Relaxed structures from a DFT study of the aqueous oxidation of the Si-Si bond of Si(OH)3-SiH3 (a cluster model of silicon) by HO2⁻; 4 further explicit waters, multistep oxidation

They can include metastable forms and fragments. Learned potentials proposed many of the starting structures.

The reactants' complex (15 H, 9 O and 2 Si atoms, charge -1, singlet), relaxed in B3LYP-D4 in a continuum of water:
26
pbc="F F F"
O -1.233 0.615 1.817
Si -1.227 -0.091 0.303
O 0.272 -0.505 -0.105
O -2.294 -1.352 0.373
Si -2.174 1.439 -1.212
O 2.063 0.361 1.585
O 1.388 1.567 2.01
O 1.027 -3.022 -0.193
O 1.74 3.063 -0.177
O 1.564 0.958 -1.881
O -1.262 -3.789 1.058
H -0.387 1.074 2.024
H 1.391 -0.039 0.934
H -1.958 -2.232 0.685
H -3.602 1.736 -0.9
H -2.13 0.943 -2.618
H -1.445 2.738 -1.187
H 1.544 2.189 1.238
H 1.039 -3.3 -1.121
H 0.751 -2.053 -0.208
H 2.632 3.436 -0.245
H 1.698 2.356 -0.875
H 1.017 1.06 -2.674
H 1.039 0.363 -1.263
H -0.382 -3.62 0.631
H -1.071 -3.894 2.002

The products' complex (15 H, 9 O and 2 Si atoms, charge -1, singlet), relaxed in B3LYP-D4 in a continuum of water:
26
pbc="F F F"
O -1.804 -1.75 0.363
Si -0.637 -0.659 0.752
O -0.009 -1.269 2.147
O -1.39 0.775 1.128
Si -1.197 2.383 0.859
O 1.627 -2.488 -1.54
O 0.437 -0.398 -0.401
O -2.759 -1.265 -2.167
O -0.629 0.372 -2.681
O 2.06 0.353 2.958
O 2.574 0.941 0.34
H -2.196 -1.647 -0.54
H 0.725 -0.729 2.532
H 1.18 -1.718 -1.083
H 0.037 2.883 1.515
H -1.115 2.674 -0.595
H -2.37 3.088 1.43
H -0.181 0.127 -1.813
H -2.705 -2.032 -2.758
H -2.03 -0.66 -2.463
H 2.07 -2.971 -0.828
H -0.872 1.304 -2.581
H 1.723 1.16 3.377
H 2.334 0.633 2.046
H 1.776 0.425 0.002
H 3.348 0.468 -0.001

An intermediate (15 H, 9 O and 2 Si atoms, charge -1, singlet), relaxed in B3LYP-D4 in a continuum of water:
26
pbc="F F F"
O 1.36 -2.582 -1.274
Si 0.272 -1.227 -1.223
O 0.111 -1.172 -2.907
O 1.442 -0.134 -0.663
Si -1.028 -2.498 0.312
O -1.142 -0.033 -1.024
O -1.189 1.09 -1.975
O -2.217 1.132 1.167
O 1.741 -0.157 2.064
O 0.157 2.153 2.106
O 0.617 2.542 -0.527
H 2.069 -2.498 -1.93
H -0.415 -0.404 -3.185
H 1.184 0.813 -0.66
H -0.173 -3.23 1.294
H -2.05 -1.779 1.125
H -1.782 -3.556 -0.429
H -0.596 1.752 -1.541
H -2.628 0.44 1.706
H -1.834 0.649 0.387
H 2.675 -0.052 2.298
H 1.726 -0.223 1.077
H -0.731 1.778 1.892
H 0.74 1.364 2.195
H 0.495 2.549 0.46
H 1.199 3.283 -0.748
